Relaxed crystal structures

Al2O3 (Ia-3), relaxed in BEEF-vdW:
{"group": "Ia-3", "cell": {"a": 8.985}, "sites": [["Al", "8a", 0, 0, 0], ["Al", "24d", 0.2872, 0, 0.25], ["O", "48e", 0.0904, 0.1388, 0.6363]]}
